Relaxed structures from a DFT study of Bi on P's site in free-standing monolayer phosphorene

They can include metastable forms and reference structures, such as a clean host or a free molecule. Learned potentials proposed many of the starting structures, and made any amorphous part.

A slab (BiP143, charge -1, net moment 1 μB), relaxed in r2SCAN+rVV10:
144
Lattice="19.7268 0 0 0 27.5215 0 0 0 18" pbc="T T F"
P 8.221 2.737 7.625
P 11.507 2.736 7.625
P 9.864 4.206 7.63
P 8.218 7.311 7.631
P 11.509 7.311 7.632
P 6.57 8.775 7.631
P 9.864 8.779 7.625
P 13.158 8.775 7.631
P 1.643 11.872 7.632
P 4.928 11.877 7.622
P 8.218 11.881 7.615
P 11.509 11.881 7.616
P 14.799 11.876 7.623
P 18.085 11.872 7.632
P 0 13.341 7.623
P 3.284 13.343 7.619
P 6.571 13.347 7.613
P 9.864 13.349 7.61
P 13.156 13.347 7.613
P 16.444 13.343 7.62
P 1.644 16.458 7.608
P 4.93 16.457 7.606
P 8.219 16.455 7.603
P 11.509 16.455 7.603
P 14.798 16.457 7.607
P 18.084 16.457 7.608
P 0.001 17.927 7.606
P 3.287 17.926 7.605
P 6.575 17.924 7.603
P 9.864 17.923 7.6
P 13.153 17.924 7.603
P 16.441 17.926 7.605
P 1.648 21.044 7.609
P 4.933 21.034 7.606
P 8.217 21.036 7.599
P 11.51 21.036 7.599
P 14.795 21.035 7.606
P 18.08 21.044 7.609
P 0 22.51 7.614
P 3.296 22.509 7.627
P 6.574 22.507 7.606
P 9.864 22.501 7.6
P 13.154 22.507 7.606
P 16.433 22.509 7.627
P 1.667 25.644 7.635
P 8.218 25.615 7.601
P 11.51 25.616 7.601
P 18.062 25.645 7.637
P 6.586 27.097 7.629
P 9.863 27.084 7.593
P 13.142 27.098 7.629
P 4.944 2.72 7.684
P 14.784 2.721 7.685
P 3.275 4.166 7.729
P 6.572 4.201 7.657
P 13.155 4.201 7.657
P 16.453 4.168 7.729
P 1.639 7.274 7.697
P 4.931 7.299 7.655
P 14.797 7.298 7.656
P 18.088 7.274 7.698
P 0 8.745 7.673
P 3.276 8.752 7.659
P 16.452 8.752 7.66
P 4.914 25.661 7.661
P 14.813 25.661 7.661
P 3.285 27.144 7.728
P 16.442 27.144 7.729
P 0 4.124 7.824
P 0.002 27.069 7.798
P 1.652 2.671 7.886
P 18.074 2.671 7.886
P 6.64 0.394 9.721
P 9.863 0.4 9.687
P 13.089 0.394 9.722
P 8.249 1.876 9.708
P 11.478 1.875 9.708
P 9.864 5.025 9.728
P 8.227 6.497 9.731
P 11.5 6.498 9.732
P 3.289 9.6 9.745
P 6.578 9.603 9.724
P 9.864 9.604 9.719
P 13.15 9.602 9.724
P 16.438 9.601 9.746
P 1.645 11.068 9.736
P 4.932 11.069 9.723
P 8.22 11.072 9.715
P 11.507 11.072 9.715
P 14.795 11.069 9.724
P 18.083 11.068 9.736
P 0.001 14.175 9.716
P 3.287 14.175 9.713
P 6.575 14.174 9.707
P 9.864 14.173 9.705
P 13.153 14.174 9.707
P 16.441 14.175 9.713
P 1.644 15.643 9.708
P 4.931 15.642 9.706
P 8.22 15.641 9.701
P 11.508 15.641 9.701
P 14.796 15.642 9.706
P 18.084 15.643 9.708
P 0.001 18.746 9.704
P 3.288 18.747 9.703
P 6.578 18.742 9.699
P 9.864 18.746 9.695
P 13.15 18.742 9.699
P 16.44 18.748 9.702
P 1.643 20.215 9.704
P 4.935 20.211 9.702
P 8.22 20.213 9.696
P 11.508 20.213 9.695
P 14.792 20.211 9.702
P 18.085 20.215 9.704
P 0 23.315 9.715
P 3.311 23.303 9.737
P 6.586 23.321 9.705
P 9.864 23.319 9.696
P 13.142 23.321 9.705
P 16.417 23.303 9.737
P 1.662 24.764 9.696
P 4.944 24.788 9.74
P 8.226 24.79 9.697
P 11.502 24.79 9.697
P 14.784 24.788 9.74
P 18.066 24.765 9.698
P 3.38 0.442 9.849
P 5.03 1.868 9.767
P 14.698 1.87 9.769
P 3.316 5.034 9.807
P 6.589 5.028 9.752
P 13.138 5.029 9.752
P 16.411 5.033 9.808
P 1.658 6.492 9.81
P 4.952 6.504 9.759
P 14.776 6.504 9.76
P 18.069 6.492 9.811
P 0.001 9.601 9.755
P 16.347 0.443 9.85
P 0 5.031 9.873
P 1.853 2.004 10.014
P 17.875 2.004 10.014
Bi 0.002 0.193 10.407

A slab (BiP143, charge -1, net moment 1 μB), relaxed in r2SCAN+rVV10:
144
Lattice="19.7268 0 0 0 27.5215 0 0 0 18" pbc="T T F"
P 8.22 2.719 7.599
P 11.507 2.719 7.598
P 6.571 4.185 7.61
P 9.864 4.189 7.583
P 13.156 4.184 7.609
P 1.64 7.28 7.638
P 4.932 7.304 7.597
P 8.219 7.315 7.575
P 11.509 7.315 7.575
P 14.796 7.304 7.597
P 18.088 7.28 7.638
P 0 8.753 7.621
P 3.276 8.759 7.61
P 6.571 8.782 7.583
P 9.864 8.784 7.577
P 13.156 8.782 7.583
P 16.452 8.759 7.609
P 1.643 11.891 7.628
P 4.928 11.896 7.618
P 8.219 11.9 7.611
P 11.509 11.9 7.61
P 14.799 11.896 7.618
P 18.085 11.891 7.627
P 0 13.361 7.646
P 3.284 13.363 7.642
P 6.572 13.366 7.635
P 9.864 13.369 7.631
P 13.156 13.366 7.635
P 16.444 13.363 7.642
P 9.864 27.062 7.628
P 4.942 2.703 7.66
P 14.786 2.703 7.66
P 3.275 4.152 7.686
P 16.453 4.152 7.685
P 1.643 16.471 7.687
P 4.929 16.471 7.684
P 8.219 16.469 7.679
P 11.509 16.47 7.679
P 14.798 16.471 7.684
P 18.085 16.471 7.687
P 0 17.939 7.706
P 3.286 17.939 7.704
P 6.574 17.937 7.699
P 9.864 17.936 7.695
P 13.153 17.937 7.699
P 16.441 17.939 7.704
P 1.647 21.036 7.722
P 4.933 21.028 7.717
P 8.217 21.032 7.71
P 11.511 21.032 7.71
P 14.795 21.028 7.717
P 18.08 21.036 7.722
P 0 22.5 7.717
P 3.294 22.5 7.729
P 6.573 22.5 7.71
P 9.864 22.495 7.704
P 13.155 22.5 7.709
P 16.434 22.5 7.728
P 1.665 25.622 7.698
P 4.914 25.64 7.723
P 8.218 25.594 7.663
P 11.51 25.594 7.663
P 14.813 25.64 7.722
P 18.062 25.622 7.697
P 6.585 27.075 7.664
P 13.143 27.075 7.663
P 0 4.111 7.779
P 0 27.049 7.83
P 3.285 27.122 7.76
P 16.443 27.122 7.759
P 1.652 2.658 7.862
P 18.075 2.658 7.861
P 6.64 0.414 9.738
P 9.864 0.421 9.703
P 13.088 0.414 9.737
P 8.249 1.895 9.696
P 11.479 1.895 9.696
P 6.588 5.031 9.697
P 9.864 5.027 9.674
P 13.14 5.031 9.696
P 4.953 6.507 9.699
P 8.227 6.498 9.672
P 11.5 6.497 9.672
P 14.775 6.507 9.699
P 0 9.585 9.714
P 3.29 9.585 9.705
P 6.578 9.588 9.685
P 9.864 9.589 9.68
P 13.149 9.588 9.685
P 16.438 9.585 9.705
P 1.645 11.052 9.717
P 4.933 11.053 9.705
P 8.221 11.056 9.696
P 11.507 11.056 9.696
P 14.795 11.053 9.704
P 18.082 11.052 9.717
P 6.575 14.154 9.744
P 9.864 14.154 9.741
P 13.152 14.154 9.744
P 5.029 1.888 9.758
P 14.699 1.888 9.758
P 0 5.039 9.818
P 3.315 5.04 9.754
P 16.413 5.04 9.754
P 1.659 6.498 9.751
P 18.069 6.498 9.751
P 0 14.155 9.754
P 3.287 14.155 9.751
P 16.44 14.155 9.751
P 1.644 15.623 9.774
P 4.932 15.623 9.769
P 8.22 15.623 9.764
P 11.508 15.622 9.764
P 14.796 15.623 9.769
P 18.084 15.623 9.774
P 0 18.74 9.812
P 3.288 18.741 9.809
P 6.578 18.737 9.803
P 9.864 18.741 9.798
P 13.149 18.737 9.803
P 16.439 18.741 9.809
P 1.644 20.209 9.818
P 4.935 20.207 9.813
P 8.22 20.209 9.806
P 11.508 20.209 9.805
P 14.792 20.207 9.813
P 18.084 20.209 9.818
P 0 23.327 9.81
P 3.31 23.314 9.831
P 6.585 23.334 9.801
P 9.864 23.333 9.792
P 13.142 23.334 9.801
P 16.417 23.314 9.83
P 1.662 24.776 9.774
P 4.942 24.801 9.816
P 8.225 24.805 9.773
P 11.502 24.805 9.773
P 14.786 24.801 9.815
P 18.066 24.776 9.774
P 3.38 0.462 9.863
P 16.347 0.462 9.863
P 1.854 2.026 10
P 17.873 2.026 10
Bi 0 0.224 10.425

A slab (BiP143, charge -2), relaxed in r2SCAN+rVV10:
144
Lattice="19.7268 0 0 0 27.5215 0 0 0 18" pbc="T T F"
P 8.221 2.724 7.646
P 11.508 2.724 7.645
P 9.864 4.191 7.638
P 4.932 7.29 7.638
P 8.219 7.301 7.616
P 11.51 7.301 7.616
P 14.797 7.29 7.637
P 0.001 8.738 7.642
P 3.276 8.744 7.631
P 16.453 8.744 7.631
P 6.571 8.766 7.606
P 9.864 8.768 7.6
P 13.158 8.765 7.605
P 1.643 11.872 7.595
P 4.928 11.876 7.586
P 8.219 11.88 7.578
P 11.51 11.88 7.578
P 14.801 11.876 7.585
P 18.086 11.872 7.594
P 0.001 13.341 7.586
P 3.284 13.343 7.583
P 6.572 13.346 7.577
P 9.864 13.348 7.573
P 13.157 13.346 7.576
P 16.445 13.343 7.582
P 1.643 16.465 7.589
P 4.929 16.464 7.587
P 8.218 16.463 7.582
P 11.51 16.463 7.581
P 14.8 16.464 7.585
P 18.086 16.465 7.588
P 0.001 17.933 7.598
P 3.286 17.933 7.597
P 6.574 17.931 7.594
P 9.864 17.93 7.59
P 13.155 17.931 7.592
P 16.443 17.933 7.596
P 1.647 21.047 7.626
P 4.932 21.039 7.624
P 8.217 21.043 7.616
P 11.512 21.043 7.615
P 14.797 21.039 7.622
P 18.082 21.047 7.625
P 0.001 22.511 7.636
P 3.294 22.511 7.649
P 6.572 22.511 7.634
P 9.864 22.506 7.627
P 13.156 22.511 7.632
P 16.436 22.511 7.647
P 8.218 25.612 7.64
P 11.511 25.612 7.639
P 9.864 27.079 7.632
P 4.942 2.707 7.705
P 14.787 2.708 7.704
P 3.275 4.155 7.737
P 6.572 4.187 7.664
P 13.157 4.187 7.664
P 16.454 4.155 7.736
P 1.64 7.267 7.677
P 18.089 7.267 7.676
P 1.667 25.635 7.67
P 18.063 25.635 7.668
P 4.914 25.656 7.697
P 14.815 25.656 7.695
P 6.584 27.092 7.667
P 13.145 27.092 7.665
P 0.001 4.114 7.829
P 0.001 27.06 7.809
P 3.284 27.134 7.759
P 16.446 27.134 7.757
P 1.653 2.663 7.902
P 18.076 2.663 7.901
P 9.865 0.404 9.727
P 8.25 1.878 9.74
P 11.48 1.878 9.739
P 9.865 5.03 9.735
P 8.228 6.501 9.727
P 11.501 6.501 9.727
P 0.001 9.603 9.729
P 3.29 9.603 9.72
P 6.579 9.605 9.7
P 9.865 9.606 9.695
P 13.151 9.605 9.699
P 16.439 9.603 9.719
P 1.645 11.069 9.707
P 4.933 11.07 9.695
P 8.221 11.073 9.685
P 11.508 11.073 9.685
P 14.796 11.07 9.694
P 18.084 11.069 9.707
P 0.001 14.168 9.69
P 3.287 14.168 9.687
P 6.576 14.167 9.68
P 9.865 14.167 9.676
P 13.154 14.167 9.679
P 16.442 14.168 9.685
P 1.644 15.635 9.692
P 4.931 15.634 9.687
P 8.22 15.633 9.68
P 11.509 15.633 9.679
P 14.798 15.634 9.685
P 18.085 15.635 9.691
P 0.001 18.736 9.712
P 3.287 18.737 9.71
P 6.578 18.733 9.704
P 9.865 18.737 9.698
P 13.151 18.733 9.702
P 16.441 18.737 9.708
P 1.643 20.204 9.725
P 4.935 20.2 9.72
P 8.22 20.203 9.711
P 11.509 20.203 9.71
P 14.794 20.2 9.718
P 18.085 20.204 9.724
P 6.585 23.315 9.743
P 9.865 23.315 9.734
P 13.145 23.315 9.742
P 1.66 24.758 9.741
P 8.225 24.784 9.74
P 11.504 24.784 9.739
P 18.069 24.758 9.74
P 6.639 0.397 9.761
P 13.09 0.396 9.759
P 5.028 1.87 9.801
P 14.701 1.87 9.799
P 3.314 5.043 9.814
P 6.588 5.034 9.758
P 13.141 5.034 9.757
P 16.415 5.043 9.813
P 1.659 6.501 9.803
P 4.952 6.51 9.753
P 14.777 6.51 9.753
P 18.07 6.501 9.803
P 0.001 23.307 9.751
P 3.308 23.297 9.771
P 16.42 23.297 9.769
P 4.941 24.781 9.781
P 14.788 24.781 9.779
P 3.379 0.444 9.886
P 16.35 0.443 9.884
P 0.001 5.042 9.877
P 1.853 2.006 10.04
P 17.876 2.006 10.039
Bi 0.001 0.196 10.427

A slab (BiP143, charge -2), relaxed in r2SCAN+rVV10:
144
Lattice="19.7268 0 0 0 27.5215 0 0 0 18" pbc="T T F"
P 8.221 2.744 7.649
P 4.929 16.449 7.646
P 8.219 16.448 7.644
P 11.51 16.448 7.644
P 14.799 16.449 7.647
P 18.085 16.45 7.647
P 1.643 16.45 7.647
P 0.001 17.918 7.632
P 3.286 17.917 7.631
P 6.574 17.916 7.63
P 9.864 17.915 7.629
P 13.154 17.916 7.631
P 16.442 17.917 7.632
P 1.647 21.036 7.61
P 4.932 21.029 7.609
P 8.217 21.032 7.604
P 11.511 21.032 7.605
P 14.796 21.029 7.61
P 18.081 21.036 7.611
P 0 22.501 7.603
P 3.294 22.501 7.617
P 6.573 22.502 7.603
P 9.864 22.496 7.6
P 13.155 22.502 7.604
P 16.435 22.501 7.618
P 1.666 25.643 7.624
P 8.218 25.619 7.599
P 11.51 25.62 7.6
P 18.062 25.643 7.626
P 6.585 27.1 7.632
P 9.864 27.088 7.599
P 13.144 27.101 7.634
P 4.942 2.726 7.705
P 11.508 2.744 7.65
P 14.786 2.727 7.707
P 6.572 4.207 7.691
P 9.864 4.212 7.666
P 13.156 4.207 7.691
P 1.64 7.282 7.749
P 4.932 7.306 7.712
P 8.219 7.317 7.692
P 11.509 7.317 7.693
P 14.796 7.306 7.712
P 18.088 7.282 7.749
P 0.001 8.752 7.732
P 3.276 8.758 7.721
P 6.572 8.781 7.698
P 9.864 8.783 7.694
P 13.157 8.78 7.698
P 16.452 8.758 7.721
P 1.642 11.871 7.697
P 4.928 11.875 7.689
P 8.219 11.879 7.685
P 11.51 11.879 7.685
P 14.8 11.875 7.69
P 18.085 11.871 7.697
P 0.001 13.339 7.682
P 3.284 13.34 7.679
P 6.572 13.343 7.675
P 9.864 13.345 7.673
P 13.156 13.343 7.676
P 16.444 13.34 7.68
P 4.914 25.664 7.654
P 14.814 25.663 7.655
P 3.283 27.143 7.722
P 16.445 27.143 7.724
P 3.275 4.174 7.759
P 16.453 4.174 7.761
P 0.001 27.069 7.774
P 1.653 2.679 7.902
P 18.075 2.678 7.903
P 0 4.13 7.851
P 6.638 0.388 9.733
P 9.864 0.396 9.702
P 13.091 0.388 9.735
P 8.248 1.869 9.731
P 11.479 1.868 9.731
P 0.001 18.755 9.732
P 3.286 18.757 9.73
P 6.577 18.752 9.726
P 9.864 18.756 9.722
P 13.151 18.752 9.727
P 16.442 18.757 9.73
P 1.643 20.223 9.721
P 4.934 20.219 9.717
P 8.219 20.222 9.711
P 11.509 20.222 9.711
P 14.794 20.219 9.718
P 18.086 20.223 9.721
P 0.001 23.314 9.712
P 3.308 23.304 9.733
P 6.583 23.322 9.706
P 9.864 23.322 9.699
P 13.144 23.322 9.707
P 16.42 23.304 9.734
P 1.66 24.763 9.694
P 4.94 24.787 9.737
P 8.224 24.79 9.698
P 11.503 24.79 9.699
P 14.788 24.787 9.738
P 18.069 24.763 9.697
P 5.027 1.859 9.789
P 14.702 1.86 9.791
P 6.587 5.019 9.798
P 9.864 5.016 9.777
P 13.141 5.02 9.799
P 4.951 6.496 9.816
P 8.227 6.487 9.791
P 11.501 6.487 9.792
P 14.777 6.496 9.817
P 0.001 9.6 9.825
P 3.289 9.6 9.817
P 6.577 9.603 9.799
P 9.864 9.604 9.795
P 13.151 9.603 9.8
P 16.439 9.6 9.817
P 1.645 11.068 9.81
P 4.932 11.069 9.798
P 8.22 11.072 9.792
P 11.508 11.072 9.792
P 14.796 11.069 9.799
P 18.084 11.068 9.809
P 0.001 14.183 9.778
P 3.286 14.183 9.775
P 6.574 14.182 9.771
P 9.864 14.182 9.769
P 13.154 14.182 9.771
P 16.442 14.183 9.776
P 4.93 15.65 9.759
P 8.219 15.649 9.754
P 11.509 15.649 9.755
P 14.798 15.65 9.759
P 1.644 15.651 9.762
P 18.085 15.651 9.762
P 3.377 0.434 9.857
P 16.351 0.434 9.858
P 0.001 5.025 9.913
P 3.314 5.027 9.851
P 16.415 5.028 9.852
P 1.658 6.486 9.864
P 18.071 6.486 9.864
P 1.852 1.994 10.031
P 17.877 1.993 10.031
Bi 0.002 0.179 10.401

A slab (BiP143, charge -2, net moment 2 μB), relaxed in r2SCAN+rVV10:
144
Lattice="19.7268 0 0 0 27.5215 0 0 0 18" pbc="T T F"
P 8.227 2.725 7.648
P 11.501 2.724 7.648
P 9.865 4.196 7.642
P 4.935 7.293 7.644
P 8.225 7.301 7.619
P 11.503 7.301 7.619
P 14.792 7.293 7.644
P 0 8.738 7.642
P 3.275 8.744 7.636
P 16.452 8.744 7.637
P 6.578 8.766 7.612
P 9.864 8.772 7.601
P 13.149 8.766 7.612
P 1.64 11.872 7.594
P 4.931 11.877 7.591
P 8.225 11.878 7.579
P 11.503 11.877 7.579
P 14.796 11.877 7.592
P 18.088 11.872 7.595
P 0 13.342 7.583
P 3.282 13.342 7.585
P 6.579 13.343 7.578
P 9.864 13.35 7.569
P 13.148 13.343 7.578
P 16.445 13.341 7.586
P 1.64 16.465 7.579
P 4.93 16.465 7.582
P 8.226 16.459 7.571
P 11.503 16.459 7.571
P 14.796 16.465 7.583
P 18.088 16.465 7.58
P 0.001 17.935 7.582
P 3.284 17.932 7.587
P 6.581 17.927 7.584
P 9.864 17.931 7.573
P 13.146 17.927 7.584
P 16.443 17.932 7.588
P 1.644 21.049 7.609
P 4.934 21.042 7.612
P 8.223 21.042 7.6
P 11.505 21.041 7.6
P 14.793 21.043 7.612
P 18.084 21.049 7.61
P 0.001 22.516 7.614
P 3.291 22.513 7.636
P 6.579 22.51 7.621
P 9.864 22.51 7.61
P 13.147 22.511 7.621
P 16.437 22.513 7.637
P 8.224 25.613 7.635
P 11.504 25.613 7.635
P 9.865 27.084 7.626
P 4.946 2.708 7.708
P 14.781 2.708 7.709
P 3.273 4.151 7.737
P 6.578 4.187 7.67
P 13.15 4.187 7.67
P 16.455 4.151 7.737
P 1.638 7.267 7.675
P 18.089 7.267 7.676
P 1.661 25.639 7.658
P 18.067 25.64 7.659
P 4.915 25.661 7.696
P 14.812 25.661 7.696
P 6.591 27.093 7.667
P 13.136 27.093 7.667
P 0 4.11 7.822
P 0.001 27.067 7.793
P 3.28 27.137 7.758
P 16.448 27.136 7.759
P 1.65 2.658 7.898
P 18.077 2.657 7.9
P 9.864 0.402 9.734
P 8.252 1.877 9.747
P 11.476 1.877 9.749
P 9.864 5.03 9.749
P 8.23 6.502 9.736
P 11.498 6.502 9.737
P 0.001 9.601 9.732
P 3.287 9.604 9.718
P 6.583 9.606 9.703
P 9.864 9.606 9.709
P 13.144 9.606 9.705
P 16.44 9.604 9.719
P 1.641 11.07 9.707
P 4.934 11.069 9.692
P 8.225 11.075 9.694
P 11.503 11.075 9.696
P 14.793 11.069 9.693
P 18.086 11.069 9.707
P 0.001 14.172 9.688
P 3.284 14.174 9.68
P 6.58 14.172 9.675
P 9.864 14.169 9.682
P 13.147 14.171 9.677
P 16.443 14.174 9.68
P 1.64 15.641 9.685
P 4.933 15.637 9.675
P 8.225 15.638 9.679
P 11.503 15.638 9.68
P 14.794 15.637 9.676
P 18.087 15.641 9.685
P 0.001 18.739 9.701
P 3.283 18.743 9.692
P 6.582 18.736 9.689
P 9.864 18.736 9.693
P 13.145 18.736 9.69
P 16.444 18.744 9.692
P 1.638 20.21 9.712
P 4.936 20.202 9.699
P 8.224 20.205 9.702
P 11.504 20.205 9.703
P 14.791 20.202 9.699
P 18.09 20.209 9.711
P 0.001 23.304 9.741
P 6.587 23.313 9.729
P 9.864 23.309 9.73
P 13.14 23.313 9.73
P 1.653 24.759 9.734
P 8.229 24.781 9.738
P 11.499 24.781 9.74
P 18.076 24.759 9.733
P 6.642 0.396 9.759
P 13.086 0.396 9.76
P 5.027 1.867 9.795
P 14.701 1.867 9.796
P 3.311 5.04 9.808
P 6.592 5.034 9.76
P 13.135 5.033 9.761
P 16.416 5.039 9.807
P 1.654 6.497 9.8
P 4.951 6.507 9.75
P 14.776 6.506 9.751
P 18.073 6.496 9.8
P 3.302 23.299 9.754
P 16.426 23.3 9.754
P 4.941 24.777 9.768
P 14.786 24.778 9.768
P 3.372 0.443 9.88
P 16.355 0.443 9.88
P 0.001 5.036 9.874
P 1.845 2.003 10.038
P 17.884 2.001 10.039
Bi 0.003 0.185 10.431

A slab (BiP143), relaxed in rev-vdW-DF2:
144
Lattice="19.8523 0 0 0 27.2467 0 0 0 18" pbc="T T F"
P 4.959 11.736 7.548
P 8.271 11.741 7.539
P 11.582 11.741 7.539
P 14.893 11.736 7.549
P 3.304 13.228 7.545
P 6.613 13.232 7.535
P 9.926 13.235 7.531
P 13.239 13.232 7.536
P 16.548 13.228 7.545
P 1.653 16.28 7.539
P 4.96 16.279 7.536
P 8.271 16.276 7.531
P 11.581 16.276 7.531
P 14.892 16.279 7.536
P 18.199 16.28 7.54
P 3.307 17.774 7.55
P 6.617 17.771 7.542
P 9.926 17.77 7.536
P 13.236 17.771 7.542
P 16.545 17.774 7.55
P 8.273 2.685 7.61
P 11.58 2.685 7.61
P 6.614 4.174 7.634
P 9.926 4.178 7.605
P 13.239 4.173 7.634
P 4.963 7.199 7.609
P 8.271 7.212 7.584
P 11.581 7.212 7.584
P 14.889 7.199 7.609
P 0 8.669 7.618
P 3.295 8.676 7.605
P 6.613 8.702 7.574
P 9.926 8.705 7.568
P 13.24 8.701 7.574
P 16.557 8.676 7.605
P 1.653 11.731 7.559
P 18.2 11.731 7.56
P 0 13.226 7.55
P 0 17.774 7.553
P 1.657 20.825 7.574
P 4.965 20.813 7.568
P 8.269 20.814 7.561
P 11.583 20.814 7.561
P 14.888 20.813 7.569
P 18.195 20.825 7.574
P 0 22.315 7.6
P 3.317 22.313 7.608
P 6.616 22.31 7.58
P 9.926 22.304 7.572
P 13.236 22.31 7.58
P 16.535 22.313 7.609
P 8.27 25.34 7.595
P 11.582 25.34 7.595
P 1.673 25.381 7.629
P 18.179 25.381 7.63
P 6.627 26.847 7.626
P 9.926 26.834 7.587
P 13.225 26.847 7.626
P 4.975 2.668 7.674
P 14.878 2.667 7.675
P 3.294 4.136 7.715
P 16.559 4.135 7.716
P 1.65 7.172 7.656
P 18.203 7.172 7.656
P 4.944 25.388 7.661
P 14.908 25.389 7.662
P 3.308 26.899 7.73
P 16.544 26.9 7.731
P 0 4.094 7.809
P 0 26.825 7.834
P 1.662 2.617 7.89
P 18.191 2.615 7.891
P 6.684 0.375 9.746
P 9.926 0.382 9.709
P 13.168 0.375 9.747
P 8.303 1.882 9.728
P 11.549 1.882 9.728
P 9.926 4.965 9.728
P 4.986 6.473 9.748
P 8.281 6.463 9.72
P 11.572 6.463 9.72
P 14.866 6.473 9.748
P 0 9.491 9.725
P 3.312 9.491 9.715
P 6.621 9.494 9.692
P 9.926 9.496 9.687
P 13.232 9.494 9.692
P 16.541 9.491 9.715
P 1.656 10.983 9.695
P 4.965 10.985 9.682
P 8.273 10.988 9.672
P 11.58 10.988 9.672
P 14.888 10.984 9.682
P 18.197 10.982 9.695
P 0 14.011 9.672
P 3.309 14.011 9.668
P 6.618 14.01 9.66
P 9.926 14.009 9.656
P 13.235 14.01 9.66
P 16.543 14.011 9.668
P 1.655 15.503 9.664
P 4.964 15.503 9.661
P 8.272 15.502 9.656
P 11.58 15.502 9.656
P 14.889 15.503 9.661
P 18.198 15.503 9.664
P 0 18.533 9.684
P 3.31 18.533 9.681
P 6.621 18.527 9.674
P 9.926 18.53 9.667
P 13.231 18.527 9.674
P 16.542 18.533 9.681
P 1.655 20.025 9.689
P 4.969 20.021 9.687
P 8.273 20.023 9.681
P 11.58 20.023 9.681
P 14.883 20.021 9.687
P 18.198 20.025 9.689
P 0 23.062 9.732
P 6.629 23.06 9.716
P 9.926 23.057 9.705
P 13.223 23.06 9.716
P 1.677 24.532 9.709
P 18.176 24.532 9.71
P 8.279 24.555 9.718
P 11.573 24.555 9.718
P 5.066 1.875 9.792
P 14.786 1.875 9.793
P 3.34 4.978 9.816
P 6.632 4.969 9.753
P 13.221 4.969 9.753
P 16.513 4.978 9.816
P 1.67 6.459 9.805
P 18.182 6.46 9.805
P 3.335 23.041 9.752
P 16.518 23.041 9.753
P 4.978 24.552 9.766
P 14.875 24.552 9.766
P 3.408 0.422 9.879
P 16.444 0.422 9.881
P 0 4.975 9.879
P 1.872 2.012 10.047
P 17.98 2.012 10.048
Bi 0 0.183 10.469
